Relaxed structures: amorphous SiO2/HfO2 with an oxide layer of 50% In and 50% Lu

Each slab has the added oxide between SiO2 below and HfO2 above. Learned potentials melted, quenched and relaxed it. DFT then relaxed only its middle, for up to 12 steps.

A slab (Hf24In4Lu4O108Si24), relaxed in r2SCAN:
164
Lattice="10.5 0 0 0 10.5 0 0 0 29" pbc="T T F"
O 4.413 2.258 5.217
O 3.94 5.146 5.267
O 2.058 3.404 5.406
O 4.41 7.723 5.521
O 5.436 10.142 5.608
O 2.868 0.084 5.677
O 1.858 6.798 5.676
O 9.622 7.086 5.725
Si 3.628 3.621 5.751
O 0.536 1.276 5.914
O 7.02 7.79 5.883
Si 4.308 0.776 5.965
Si 3.434 6.524 6.003
O 0.703 9.109 6.095
O 10.113 3.799 6.246
Si 5.616 8.594 6.172
Si 0.883 2.815 6.335
O 7.891 5.193 6.355
Si 0.564 7.515 6.353
Si 1.424 10.497 6.414
Si 8.194 6.815 6.476
Si 8.693 3.921 7.02
O 8.135 2.381 7.067
O 3.928 3.719 7.339
O 4.317 1.161 7.557
O 3.536 6.479 7.613
O 5.439 8.671 7.789
O 1.507 2.741 7.851
O 0.491 7.145 7.949
O 1.609 0.13 8.036
O 6.822 0.281 8.085
O 8.406 7.182 8.057
Si 4.563 2.6 8.294
Si 7.302 1.797 8.351
O 6.127 2.892 8.392
O 8.848 4.271 8.58
Si 1.221 1.483 8.838
Si 6.03 9.64 8.939
O 10.13 1.379 9.031
Si 9.74 7.282 8.995
Si 3.532 6.7 9.197
O 3.967 2.849 9.736
O 9.715 8.741 9.705
O 7.827 1.83 9.9
O 4.866 6.13 9.898
O 6.998 8.768 9.881
O 4.851 10.19 9.896
O 9.843 6.076 10.087
O 2.471 7.389 10.079
Si 9.071 4.625 10.155
O 1.922 1.484 10.287
Si 9.373 1.783 10.392
O 9.839 3.288 10.803
Si 3.119 2.354 11.029
O 7.758 4.793 11.035
Si 9.782 9.369 11.192
O 9.516 0.485 11.369
Si 6.942 8.578 11.472
Si 4.621 10.341 11.52
Si 5.145 6.107 11.552
O 4.194 1.366 11.813
O 2.547 3.53 11.885
O 6.343 7.168 11.874
O 0.61 8.962 11.889
O 8.457 8.784 12.055
O 6.165 9.915 12.086
O 5.345 4.658 12.235
O 3.624 9.323 12.156
O 3.815 6.566 12.289
Hf 2.201 7.901 12.421
In 7.028 3.604 12.512
O 8.077 2.146 13.311
O 1.478 6.316 13.327
Lu 3.175 4.735 13.484
Lu 7.83 10.386 13.686
O 1.779 8.616 14.363
O 4.318 3.211 14.505
O 1.562 1.793 14.68
O 7.083 8.793 14.818
O 9.531 0.086 14.965
O 1.734 4.486 15.1
O 6.569 0.831 15.151
O 9.838 6.288 15.246
O 3.479 6.487 15.154
In 1.142 10.348 15.232
Hf 1.235 6.75 15.317
In 8.531 2.016 15.501
In 8.09 7.207 15.525
Si 1.192 3.05 15.598
O 6.171 6.122 15.647
Hf 5.317 2.296 15.799
O 10.089 3.259 15.918
O 6.963 3.472 15.883
Si 4.746 6.821 16.036
O 4.892 8.246 16.767
Lu 6.421 9.79 16.827
O 0.703 8.305 16.88
O 1.85 2.958 17.126
O 0.927 0.498 17.236
O 4.8 0.813 17.158
O 8.262 8.59 17.241
O 8.341 0.793 17.333
Hf 6.485 4.838 17.45
O 1.351 5.774 17.401
O 8.144 6.049 17.381
O 4.522 5.927 17.471
O 4.871 3.408 17.617
Lu 9.819 4.678 17.673
Hf 9.884 9.751 17.696
Hf 2.993 4.518 17.95
O 7.79 3.637 18.337
Hf 1.296 1.749 18.853
O 10.196 2.992 18.895
Hf 1.197 7.299 18.883
O 2.894 8.316 18.932
Hf 4.546 1.706 18.956
Hf 8.368 1.903 19.03
Hf 8.114 7.356 18.998
Hf 4.653 7.462 19
O 6.371 8.51 19
O 9.948 8.434 19.213
O 2.94 3.099 19.306
O 6.403 5.894 19.336
O 9.986 0.533 19.409
O 2.969 0.583 19.425
O 6.456 1.027 19.398
O 9.934 5.932 19.408
O 2.909 5.832 19.463
O 1.198 1.807 21.074
O 4.699 1.805 21.071
O 8.2 1.805 21.072
O 1.198 7.058 21.081
O 4.697 7.056 21.076
O 8.203 7.055 21.079
O 1.2 4.532 21.273
O 4.699 4.531 21.272
O 8.202 4.53 21.271
O 1.201 9.78 21.271
O 4.701 9.779 21.268
O 8.204 9.778 21.271
Hf 2.951 0.395 21.556
Hf 6.453 0.393 21.556
Hf 9.952 0.395 21.558
Hf 2.95 5.646 21.564
Hf 6.451 5.644 21.562
Hf 9.951 5.646 21.565
Hf 1.2 3.058 22.66
Hf 4.7 3.056 22.657
Hf 8.201 3.056 22.657
Hf 1.201 8.311 22.664
Hf 4.701 8.309 22.66
Hf 8.203 8.308 22.662
O 2.953 1.764 23.027
O 6.45 1.764 23.025
O 9.948 1.762 23.03
O 2.956 7.015 23.036
O 6.448 7.016 23.031
O 9.949 7.013 23.039
O 2.949 4.204 23.087
O 6.45 4.204 23.085
O 9.95 4.203 23.087
O 2.95 9.457 23.084
O 6.452 9.456 23.083
O 9.953 9.455 23.087

A slab (Hf24In4Lu4O108Si24), relaxed in r2SCAN:
164
Lattice="10.5 0 0 0 10.5 0 0 0 29" pbc="T T F"
O 0.461 9.756 5.132
O 0.655 1.933 5.237
O 9.621 7.134 5.327
O 3.019 0.403 5.565
O 9.746 4.379 5.631
Si 1.363 0.512 5.741
Si 9.87 8.713 5.826
O 8.379 9.39 5.815
Si 10.28 2.947 6.222
O 5.738 10.232 6.245
Si 9.252 5.818 6.275
Si 4.124 10.233 6.622
O 7.651 5.815 6.68
O 3.642 8.702 6.683
O 8.962 2.128 6.76
O 4.944 6.432 6.759
Si 7.14 9.61 6.873
O 2.16 6.698 7.222
O 0.056 8.493 7.278
O 1.25 0.537 7.358
Si 3.674 7.267 7.394
O 0.745 3.134 7.538
Si 6.43 6.566 7.473
O 6.796 8.162 7.536
O 10.139 5.967 7.631
Si 0.728 7.141 7.874
O 7.773 0.113 7.986
O 4.055 0.388 8.116
Si 8.644 1.46 8.212
Si 0.999 1.764 8.394
O 10.048 1.334 9.046
O 7.717 2.525 8.992
O 6.143 5.999 8.995
O 3.961 7.389 8.989
Si 3.659 1.054 9.506
O 2.176 1.752 9.468
O 0.827 7.417 9.53
O 4.657 2.264 9.789
Si 4.781 6.256 9.82
O 3.994 4.847 9.968
Si 7.622 3.002 10.53
O 3.814 10.39 10.597
Si 4.756 3.589 10.684
O 6.325 3.937 10.728
O 8.935 3.688 11.097
Si 0.831 7.934 11.079
O 5.147 6.768 11.284
O 7.309 1.609 11.394
O 10.379 9.248 11.402
O 2.323 8.402 11.555
Si 3.035 9.854 11.902
O 1.798 0.426 12.071
O 9.78 1.219 12.248
O 4.207 3.348 12.173
O 0.253 6.834 12.169
O 1.65 4.021 12.423
O 7.122 7.917 12.44
Si 0.314 10.433 12.44
Si 6.087 6.673 12.567
Si 8.165 1.23 12.678
Lu 10.246 3.401 12.651
O 6.692 5.316 13.094
Si 3.014 3.753 13.203
O 3.987 9.845 13.171
O 7.886 10.249 13.235
Si 10.114 6.61 13.642
Si 7.779 8.695 13.679
O 9.525 5.08 13.802
O 5.111 7.151 13.804
O 7.994 2.263 13.918
O 3.455 5.155 13.937
O 0.262 10.111 14.003
O 9.097 7.829 14.096
O 2.826 2.624 14.318
Lu 7.066 4.213 14.806
Si 4.274 6.162 14.834
In 4.729 9.022 14.836
O 0.574 6.516 14.942
O 0.082 2.695 14.98
O 6.948 8.837 15.069
O 5.781 2.676 15.48
O 3.463 7.448 15.462
Hf 0.302 0.779 15.645
Lu 7.061 0.953 15.705
In 3.873 1.803 15.797
Hf 0.071 4.51 15.802
O 5.346 5.484 15.847
O 2.223 0.393 16.048
O 5.123 0.073 16.09
O 8.962 0.09 16.114
O 8.598 4.733 16.311
O 1.905 5.03 16.468
In 1.697 7.347 16.501
Lu 8.672 8.656 16.885
O 0.602 9.048 17.041
O 0.385 1.237 17.769
O 6.85 1.332 17.834
O 6.796 9.147 17.83
O 0.04 3.941 17.875
O 0.05 6.504 17.943
O 7.329 6.643 17.909
O 3.619 1.355 17.954
In 5.322 5.439 17.971
O 3.274 6.627 18.027
O 3.658 9.249 18.004
Hf 1.926 10.385 18.099
Hf 5.338 10.422 18.309
Hf 8.675 5.074 18.38
Hf 1.894 5.019 18.489
O 3.795 4.098 18.57
O 6.82 4.089 18.571
O 8.953 8.746 19.076
Hf 0.014 2.337 19.438
Hf 7.256 2.326 19.527
Hf 7.052 7.886 19.5
Hf 3.439 2.446 19.618
Hf 0.051 7.704 19.59
Hf 3.584 7.887 19.568
O 1.701 8.878 19.561
O 8.915 3.577 19.728
O 1.685 3.512 19.816
O 1.88 1.028 19.945
O 5.325 6.503 19.87
O 5.337 9.068 19.892
O 8.859 1.124 20.016
O 5.326 1.387 19.975
O 8.835 6.363 20.047
O 1.779 6.346 20.065
O 0.076 2.292 21.672
O 3.573 2.293 21.67
O 7.075 2.294 21.67
O 0.079 7.545 21.666
O 3.577 7.543 21.668
O 7.079 7.545 21.667
O 0.073 5.017 21.866
O 3.577 5.017 21.865
O 7.074 5.016 21.865
O 0.076 10.265 21.866
O 3.575 10.266 21.863
O 7.078 10.268 21.864
Hf 1.825 0.88 22.154
Hf 5.327 0.881 22.152
Hf 8.827 0.882 22.155
Hf 1.825 6.13 22.15
Hf 5.326 6.132 22.151
Hf 8.823 6.13 22.152
Hf 0.074 3.544 23.256
Hf 3.575 3.544 23.255
Hf 7.073 3.544 23.254
Hf 0.076 8.792 23.253
Hf 3.575 8.794 23.252
Hf 7.077 8.795 23.252
O 1.826 2.249 23.627
O 5.325 2.248 23.625
O 8.827 2.25 23.627
O 1.825 7.499 23.621
O 5.328 7.5 23.622
O 8.826 7.499 23.623
O 1.825 4.69 23.677
O 5.325 4.69 23.679
O 8.822 4.69 23.68
O 1.826 9.94 23.68
O 5.325 9.94 23.677
O 8.825 9.941 23.681

A slab (Hf24In4Lu4O108Si24), relaxed in r2SCAN:
164
Lattice="10.5 0 0 0 10.5 0 0 0 29" pbc="T T F"
O 3.448 8.718 5.229
O 0.634 7.739 5.384
O 6.03 9.548 5.359
O 8.596 8.468 5.718
O 4.009 0.845 5.826
Si 4.506 9.771 5.941
O 7.993 0.663 5.991
Si 2.166 7.961 5.955
O 9.42 3.087 6.109
Si 7.485 9.611 6.132
O 9.349 5.873 6.201
O 2.666 6.396 6.181
O 3.148 3.468 6.293
Si 9.773 7.464 6.274
O 10.472 0.589 6.375
Si 9.185 1.55 6.669
Si 3.411 1.947 6.888
Si 9.834 4.478 6.914
Si 2.521 4.906 6.889
O 0.948 4.583 7.063
O 1.863 9.152 7.069
Si 1.078 0.036 7.431
O 2.069 1.305 7.546
O 4.611 9.432 7.538
O 7.209 9.273 7.695
O 10.144 7.732 7.85
O 4.399 2.02 8.186
O 3.348 5.159 8.247
O 8.902 1.745 8.269
O 9.188 4.302 8.403
Si 5.838 8.989 8.493
O 0.243 10.16 8.771
O 5.655 7.423 8.881
Si 10.382 8.63 9.168
Si 9.139 2.956 9.352
Si 4.093 2.332 9.732
Si 3.063 5 9.828
O 6.808 5.223 9.904
O 5.729 9.758 9.911
O 2.922 3.386 10.003
O 5.412 3.032 10.25
Si 5.794 6.451 10.161
O 9.155 8.346 10.243
O 1.011 8.277 10.332
O 10.366 2.783 10.443
O 7.945 2.988 10.413
O 3.858 0.968 10.548
O 1.788 5.636 10.528
O 4.342 5.778 10.512
Si 6.656 3.85 10.753
Si 5.109 0.116 11.13
Si 10.288 8.147 11.438
O 6.332 7.208 11.473
O 6.274 0.937 11.871
Si 0.034 2.904 12.062
O 6.445 4.125 12.343
O 10.473 6.823 12.32
O 1.504 3.322 12.487
In 2.175 6.002 12.467
O 10.077 9.374 12.46
O 4.505 9.845 12.47
In 5.117 7.879 12.84
O 10.054 1.475 12.895
O 9.49 3.837 12.972
O 3.906 4.794 13.159
O 3.163 7.614 13.314
Si 0.2 0.023 13.378
O 1.768 0.106 13.394
Si 5.277 3.967 13.462
O 4.658 2.442 13.687
Hf 5.853 0.717 13.817
Lu 9.65 5.777 13.957
O 6.516 9.069 14.054
Lu 2.625 3.339 14.264
O 7.481 1.566 14.412
O 1.262 5.39 14.363
O 7.898 6.843 14.604
Lu 2.958 9.421 14.6
Hf 9.146 2.494 14.7
O 5.904 4.353 14.885
O 10.108 10.242 14.913
O 0.791 2.336 15.18
Si 7.175 8.179 15.227
O 4.566 0.101 15.306
O 8.974 4.38 15.621
O 0.2 7.645 15.598
O 3.15 4.713 15.963
Si 9.945 9.015 16.03
Lu 7.017 5.479 16.115
Hf 1.772 6.198 16.145
O 3.098 7.705 16.059
O 8.311 8.92 16.129
O 6.04 7.481 16.163
O 1.989 0.067 16.306
Si 1.535 1.603 16.418
O 8.934 2.098 16.643
O 2.977 2.35 16.628
In 4.098 0.523 17.354
O 0.448 5.302 17.526
Hf 4.319 7.492 17.646
O 10.377 9.482 17.569
O 0.648 2.077 17.748
Hf 3.979 4.02 17.654
O 5.397 5.565 17.723
O 5.246 2.335 17.811
Hf 9.425 3.808 17.751
O 5.191 9.31 17.861
O 7.961 5.082 18.075
O 2.883 5.959 18.112
In 9.31 0.752 18.19
O 2.772 8.418 18.611
O 7.517 0.204 18.835
O 2.638 0.539 19.032
O 8.38 2.638 19.058
O 2.733 3.735 19.23
O 7.646 7.561 19.288
Hf 1.236 9.212 19.283
Hf 6.48 2.078 19.407
Hf 1.336 5.568 19.355
Hf 6.628 5.847 19.422
Hf 6.463 9.154 19.416
Hf 1.629 2.105 19.542
O 0.144 3.931 19.776
O 5.165 7.335 19.784
O 0.446 7.372 19.821
O 0.119 0.498 19.895
O 5.637 3.954 19.896
O 5.355 0.458 19.996
O 1.309 2.18 21.532
O 6.559 2.17 21.533
O 1.311 5.669 21.526
O 6.56 5.672 21.529
O 1.311 9.172 21.531
O 6.561 9.166 21.532
O 4.034 2.17 21.725
O 9.282 2.175 21.723
O 4.035 5.67 21.722
O 9.285 5.672 21.719
O 4.035 9.169 21.723
O 9.287 9.175 21.725
Hf 5.15 0.419 22.016
Hf 10.399 0.425 22.015
Hf 5.15 3.921 22.015
Hf 10.402 3.924 22.013
Hf 5.153 7.419 22.016
Hf 10.402 7.421 22.01
Hf 2.565 2.171 23.114
Hf 7.815 2.172 23.116
Hf 2.566 5.669 23.111
Hf 7.819 5.67 23.113
Hf 2.567 9.168 23.113
Hf 7.817 9.17 23.114
O 1.273 0.427 23.485
O 3.713 0.418 23.538
O 6.522 0.421 23.485
O 8.963 0.423 23.541
O 1.274 3.927 23.488
O 3.715 3.92 23.539
O 6.525 3.924 23.485
O 8.966 3.922 23.538
O 1.275 7.421 23.482
O 3.715 7.419 23.539
O 6.525 7.421 23.489
O 8.967 7.42 23.535

A slab (Hf24In4Lu4O108Si24), relaxed in r2SCAN:
164
Lattice="10.5 0 0 0 10.5 0 0 0 29" pbc="T T F"
O 0.962 0.732 5.314
O 6.463 9.793 5.261
O 8.982 10.395 5.321
O 3.79 0.089 5.542
O 8.366 7.775 5.498
O 9.45 2.54 5.562
O 7.145 3.904 5.641
Si 7.912 9.303 5.839
Si 9.97 1.032 5.922
O 9.337 5.275 5.871
O 4.889 5.607 5.945
O 4.597 8.189 5.989
Si 5.062 9.721 6.099
Si 2.286 0.317 6.178
O 4.737 3.018 6.184
Si 8.681 3.822 6.209
Si 5.747 4.28 6.376
Si 9.066 6.73 6.553
Si 4.341 6.861 6.85
O 0.046 7.358 6.883
O 1.889 9.407 6.89
O 2.49 1.681 7.052
O 2.732 6.909 7.195
Si 3.699 2.698 7.374
Si 1.471 7.931 7.447
O 9.979 0.842 7.538
O 7.829 9.237 7.473
O 5.452 10.163 7.638
O 8.748 3.639 7.829
O 8.011 6.479 7.813
O 3.157 4.156 7.915
O 6.177 4.528 7.927
O 5.326 6.929 8.159
Si 6.609 5.971 8.534
Si 6.807 9.943 8.528
O 4.516 2.015 8.593
O 0.675 4.201 8.553
O 7.649 0.853 8.802
Si 9.258 0.751 8.948
O 1.248 8.174 9.024
Si 9.722 3.613 9.139
Si 2.182 4.107 9.246
O 9.648 9.869 9.642
O 9.97 2.032 9.724
O 6.364 9.535 10.031
O 2.587 2.674 10.102
O 6.723 6.068 10.091
Si 4.279 2.267 10.159
Si 0.417 8.963 10.161
O 9.086 4.237 10.474
O 2.38 5.174 10.462
O 5.205 3.424 10.669
O 4.537 0.828 10.95
In 7.029 4.37 11.043
O 10.164 7.767 10.962
O 1.34 9.988 10.965
Si 6.008 0.115 11.21
O 7.107 1.22 11.56
Lu 1.054 1.4 11.629
Si 2.42 5.01 12.105
O 8.375 6.099 12.227
Si 9.162 7.487 12.186
O 8.208 8.749 12.424
O 1.167 4.044 12.573
O 5.757 9.753 12.635
O 3.79 4.403 12.693
O 2.204 6.496 12.742
O 2.648 1.722 12.908
O 6.537 3.938 12.992
Lu 9.75 4.83 13.124
O 10.264 7.187 13.422
O 0.296 0.706 13.538
In 7.186 1.876 13.541
Si 7.149 9.274 13.529
Si 5.024 3.864 13.6
O 8.996 2.974 13.683
O 1.829 8.933 13.736
Lu 4.011 0.333 13.844
Si 1.353 7.368 13.822
O 4.962 2.26 14.021
O 7.733 0.048 14.278
Si 1.029 10.168 14.539
In 1.658 2.491 14.606
O 6.735 8.113 14.567
O 5.03 4.822 14.899
O 2.28 0.493 15.22
O 9.792 4.965 15.342
O 1.484 6.797 15.307
O 2.235 4.251 15.642
O 0.091 9.437 15.621
O 5.286 10.263 15.557
Hf 8.861 3.19 15.708
O 7.019 2.404 15.794
O 0.083 2.258 16.116
Hf 3.882 5.142 16.424
Hf 6.332 8.631 16.417
Hf 0.762 5.507 16.7
Hf 5.677 1.319 16.982
O 5.059 7.107 17.008
O 8.215 8.013 17.168
Hf 10.088 8.997 17.437
O 3.965 0.526 17.636
O 4.229 3.579 17.561
O 2.575 6.217 17.626
O 6.813 10.281 17.556
O 8.915 3.616 17.669
O 9.452 0.378 17.832
O 10.473 6.949 17.983
Hf 10.425 2.269 18.194
O 1.145 4.033 18.238
O 1.343 9.257 18.51
O 6.683 1.929 18.744
O 6.59 5.654 18.923
O 1.615 1.659 18.984
Hf 5.046 6.977 19.039
Hf 2.879 0.072 19.12
Hf 8.199 7.068 19.1
Hf 7.928 0.266 19.184
Hf 2.94 3.46 19.167
O 6.485 8.258 19.216
In 7.556 3.797 19.255
Lu 1.782 7.302 19.278
O 3.7 8.586 19.627
O 9.103 8.894 19.628
O 3.812 5.342 19.75
O 3.922 1.848 19.824
O 9.126 1.885 19.762
O 9.068 5.378 19.782
O 7.851 0.084 21.345
O 7.851 3.58 21.345
O 7.853 7.077 21.343
O 2.597 0.078 21.359
O 2.598 3.567 21.366
O 2.6 7.066 21.359
O 5.121 0.08 21.543
O 5.123 3.578 21.548
O 5.124 7.076 21.539
O 10.379 7.08 21.55
O 10.375 0.08 21.555
O 10.376 3.578 21.558
Hf 4.003 1.828 21.845
Hf 9.26 1.83 21.837
Hf 4.006 5.326 21.844
Hf 9.261 5.33 21.833
Hf 4.008 8.826 21.836
Hf 9.263 8.83 21.834
Hf 1.343 0.076 22.946
Hf 6.591 0.08 22.928
Hf 6.595 3.58 22.93
Hf 1.343 7.075 22.944
Hf 6.594 7.079 22.925
Hf 1.341 3.575 22.95
O 2.634 1.82 23.323
O 7.882 1.833 23.302
O 2.633 5.324 23.318
O 7.883 5.333 23.297
O 2.635 8.821 23.307
O 7.882 8.83 23.295
O 0.191 1.827 23.374
O 5.443 1.829 23.364
O 0.19 5.33 23.37
O 5.443 5.333 23.364
O 0.192 8.827 23.371
O 5.443 8.83 23.358

A slab (Hf24In4Lu4O108Si24), relaxed in r2SCAN:
164
Lattice="10.5 0 0 0 10.5 0 0 0 29" pbc="T T F"
O 3.967 4.629 5.11
O 3.258 1.998 5.346
O 1.226 3.705 5.402
O 4.621 7.228 5.443
Si 2.859 3.557 5.705
O 6.643 5.344 5.773
Si 5.016 5.669 5.857
O 6.356 9.007 6.108
O 9.648 1.973 6.174
O 9.304 4.615 6.153
O 8.404 7.239 6.211
O 3.869 9.921 6.162
O 8.76 9.915 6.335
Si 10.417 3.417 6.384
Si 4.815 8.59 6.377
Si 8.084 5.656 6.538
Si 3.644 0.997 6.592
Si 7.81 8.662 6.74
Si 8.967 0.831 7.122
O 5.014 1.647 7.181
O 2.965 3.715 7.317
O 4.716 5.544 7.435
O 2.458 1.23 7.734
O 7.546 1.38 7.681
O 0.539 3.223 7.903
O 4.599 8.04 7.907
O 2.336 6.853 8.091
O 8.011 5.58 8.167
Si 6.07 1.26 8.328
Si 2.073 2.758 8.269
Si 3.93 6.607 8.333
O 9.85 0.458 8.417
O 7.625 8.585 8.373
O 5.637 10.237 8.696
O 10.43 6.488 8.891
O 0.984 8.976 8.982
Si 1.258 7.393 9.181
Si 9.023 5.846 9.408
Si 6.675 9.303 9.506
O 5.888 2.255 9.617
Si 0.17 10.194 9.611
O 2.14 3.347 9.752
O 4.179 6.042 9.807
O 1.363 0.607 10.319
O 9.268 4.502 10.322
O 8.253 6.884 10.399
O 5.728 8.424 10.474
O 7.503 10.371 10.458
O 1.936 7.079 10.674
O 9.852 9.554 10.826
O 10.028 2.001 11.111
O 3.84 2.224 11.15
Si 3.297 6.271 11.133
Si 5.421 2.395 11.175
O 7.723 2.516 11.344
Si 2.669 3.312 11.263
Si 9.158 3.318 11.414
Si 7.504 0.914 11.689
Si 0.857 1.285 11.701
O 2.895 4.83 11.765
Si 7.943 6.804 11.972
O 5.907 1.085 12.07
O 4.312 7.029 12.135
Si 5.43 8.223 12.067
O 5.529 3.629 12.204
O 1.673 2.561 12.278
O 7.039 5.539 12.265
O 7.049 8.048 12.546
O 9.369 6.978 12.743
Lu 9.528 9.252 12.836
O 0.693 0.198 12.901
O 9.472 3.766 12.948
O 8.328 0.53 13.011
O 4.865 9.298 13.056
Si 6.148 4.64 13.292
In 10.002 5.511 14.059
Lu 4.98 0.446 14.215
O 5.012 5.236 14.237
O 7.322 4.161 14.333
O 3.002 0.878 14.59
In 8.581 2.369 14.58
O 10.225 9.192 14.887
Hf 1.197 0.334 14.954
O 1.18 5.124 15.032
O 6.717 1.592 15.07
O 0.097 1.956 15.136
O 8.795 6.419 15.596
Hf 7.317 5.122 16.221
Lu 4.271 5.208 16.205
O 5.375 10.308 16.285
In 0.875 3.607 16.371
O 8.784 3.586 16.414
O 5.964 6.644 16.52
In 9.56 8.125 16.511
O 5.751 3.686 16.595
O 1.551 9.915 16.701
Hf 6.054 1.692 16.955
O 2.846 3.835 17.051
Lu 5.672 8.595 17.418
O 7.893 8.866 17.674
O 4.215 1.689 17.977
O 0.273 2.296 17.951
O 0.136 4.844 18.03
O 0.397 7.525 18.005
O 3.626 7.995 18.037
O 7.703 1.365 18.075
O 7.605 5.048 18.227
Hf 1.822 8.951 18.334
Hf 9.147 3.597 18.518
O 4.64 5.224 18.541
Hf 3.571 3.551 18.896
Hf 8.079 10.224 19.122
O 10.082 10.156 19.07
O 5.891 10.076 19.231
Hf 0.51 6.099 19.55
O 2.393 10.468 19.505
Hf 0.627 1.297 19.592
O 2.341 5.182 19.637
Hf 3.834 6.659 19.614
Hf 4.331 0.737 19.724
Hf 7.653 6.387 19.745
O 5.784 7.356 19.977
O 9.373 2.317 20.105
O 2.304 2.466 20.092
O 5.229 2.538 20.079
O 9.247 5.116 20.083
O 2.04 7.673 20.1
O 8.944 7.81 20.056
O 0.437 1.18 21.74
O 3.942 1.181 21.745
O 7.438 1.183 21.743
O 0.439 6.43 21.741
O 3.941 6.431 21.744
O 7.434 6.431 21.745
O 0.441 3.706 21.936
O 3.942 3.708 21.936
O 7.436 3.709 21.938
O 0.439 8.958 21.936
O 3.942 8.957 21.937
O 7.437 8.959 21.935
Hf 2.192 2.592 22.224
Hf 5.689 2.591 22.228
Hf 9.188 2.592 22.225
Hf 2.19 7.843 22.222
Hf 5.69 7.841 22.226
Hf 9.188 7.843 22.225
Hf 0.441 5.178 23.324
Hf 3.941 5.177 23.327
Hf 7.438 5.177 23.329
Hf 0.44 10.43 23.325
Hf 3.942 10.427 23.328
Hf 7.44 10.428 23.327
O 2.186 1.223 23.697
O 5.693 1.222 23.703
O 9.192 1.222 23.7
O 2.187 6.472 23.694
O 5.689 6.47 23.701
O 9.191 6.469 23.695
O 2.192 9.282 23.749
O 2.193 4.03 23.751
O 5.688 4.027 23.758
O 9.189 4.028 23.751
O 5.69 9.279 23.754
O 9.189 9.28 23.751

A slab (Hf24In4Lu4O108Si24), relaxed in r2SCAN:
164
Lattice="10.5 0 0 0 10.5 0 0 0 29" pbc="T T F"
O 2.502 4.258 5.055
O 5.231 5.897 5.277
O 10.445 3.09 5.473
Si 3.899 4.96 5.705
O 7.493 2.953 5.899
O 7.966 6.501 5.934
O 4.702 3.563 6.032
Si 1.437 3.488 6.068
Si 9.06 3.06 6.414
Si 6.396 6.218 6.421
O 0.376 6.528 6.447
O 2.119 2.193 6.732
O 3.147 6.063 6.677
Si 6.14 3.351 6.781
Si 9.309 6.097 6.817
O 9.16 4.525 7.058
O 5.918 7.503 7.277
O 9.197 1.808 7.447
O 1.319 4.409 7.428
O 6.425 4.864 7.358
Si 1.668 5.991 7.367
O 5.834 2.175 7.851
O 5.696 10.062 8.015
O 3.481 0.656 8.097
Si 2.323 1.757 8.285
O 9.209 6.753 8.265
Si 6.169 8.598 8.436
Si 5.029 0.92 8.515
O 7.749 8.847 8.628
O 0.892 1.212 8.806
O 1.892 6.64 8.847
Si 9.854 1.72 8.93
O 2.855 2.939 9.254
Si 8.861 7.889 9.321
O 9.838 3.168 9.736
O 5.349 7.949 9.664
O 10.386 8.328 9.719
O 9.132 0.695 9.983
Si 0.87 7.048 10.048
O 5.244 1.075 10.095
O 0.001 5.718 10.364
O 8.21 7.355 10.71
Si 2.7 2.903 10.863
Si 10.41 4.196 10.876
Si 5.376 7.147 11.051
O 6 5.691 11.222
O 2.547 1.33 11.278
O 1.397 3.721 11.309
O 1.694 7.463 11.348
Si 8.763 0.609 11.559
O 4.006 3.487 11.604
In 5.612 1.97 11.844
O 4.035 7.101 11.948
O 7.72 1.773 12.011
O 6.175 8.301 12.018
O 8.289 9.642 11.97
Si 7.801 8.114 12.077
O 9.541 4.246 12.254
Si 2.913 0.683 12.71
O 9.953 0.804 12.716
O 2.494 9.597 12.733
In 4.67 5.14 12.782
Si 1.689 8.177 12.773
O 4.508 0.523 12.963
O 0.17 8.246 13.235
O 8.196 7.428 13.433
In 9.275 2.613 13.52
O 5.741 3.383 13.473
Lu 4.67 8.625 13.582
O 2.144 1.629 13.779
O 0.923 5.522 13.921
Lu 9.355 5.812 14.001
O 2.593 7.518 14.027
O 5.397 6.632 14.283
In 9.957 9.722 14.372
O 8.076 4.104 14.455
Si 6.723 3.257 14.737
Si 2.171 6.051 14.705
O 3.46 5.098 14.783
O 7.329 1.758 14.942
Si 1.383 1.458 15.216
O 10.421 2.281 15.293
O 5.638 9.425 15.252
O 1.118 10.388 15.383
Hf 5.192 5.763 15.995
O 9.853 7.534 16.04
O 8.728 9.904 15.992
Hf 6.745 0.176 16.116
O 5.997 3.875 16.061
O 9.802 5.045 16.163
O 2.316 2.137 16.342
O 1.746 6.463 16.282
Si 0.15 6.264 16.722
O 6.588 6.938 16.686
O 5.476 1.328 17.084
Lu 9.563 3.152 17.298
Hf 9.243 8.648 17.602
O 4.224 6.563 17.671
O 7.286 9.625 17.932
O 0.886 4.313 17.975
O 7.689 4.295 18.031
O 0.639 9.389 18.013
Hf 2.316 2.833 18.139
O 4.179 3.844 18.09
Lu 2.447 7.99 18.121
O 4.286 9.179 18.105
O 7.975 1.735 18.236
Hf 6.126 2.865 18.159
O 0.205 6.798 18.286
Hf 5.984 7.916 18.259
O 0.388 1.833 18.483
O 8.129 7.301 18.746
O 2.732 1.227 19.25
Hf 0.812 0.184 19.494
Hf 4.187 5.325 19.489
Hf 7.51 0.324 19.614
O 5.758 1.373 19.648
Hf 7.662 5.489 19.581
O 2.526 6.525 19.637
Hf 4.25 10.48 19.606
Hf 0.839 5.364 19.672
O 5.826 6.524 19.694
O 9.388 9.953 19.892
O 2.424 4.032 20.024
O 5.979 4.078 19.98
O 2.431 9.349 20.001
O 9.472 4.635 20.062
O 6.018 9.335 20.051
O 0.696 2.365 21.626
O 4.193 2.365 21.626
O 7.695 2.367 21.625
O 0.696 7.615 21.628
O 4.194 7.615 21.629
O 7.698 7.616 21.628
O 0.701 4.892 21.823
O 4.2 4.891 21.822
O 7.7 4.893 21.82
O 0.699 10.141 21.822
O 4.199 10.14 21.822
O 7.699 10.142 21.819
Hf 2.449 3.776 22.112
Hf 5.95 3.778 22.11
Hf 9.45 3.779 22.11
Hf 2.449 9.027 22.113
Hf 5.949 9.028 22.111
Hf 9.449 9.028 22.112
Hf 0.7 1.113 23.21
Hf 4.2 1.114 23.21
Hf 7.7 1.114 23.208
Hf 0.701 6.363 23.212
Hf 4.201 6.361 23.212
Hf 7.701 6.363 23.211
O 2.446 2.406 23.585
O 5.947 2.408 23.581
O 9.447 2.408 23.581
O 2.452 5.215 23.637
O 5.952 5.216 23.636
O 9.451 5.216 23.636
O 2.446 7.656 23.587
O 5.947 7.657 23.584
O 9.449 7.657 23.585
O 2.45 10.465 23.636
O 5.951 10.466 23.635
O 9.449 10.466 23.636
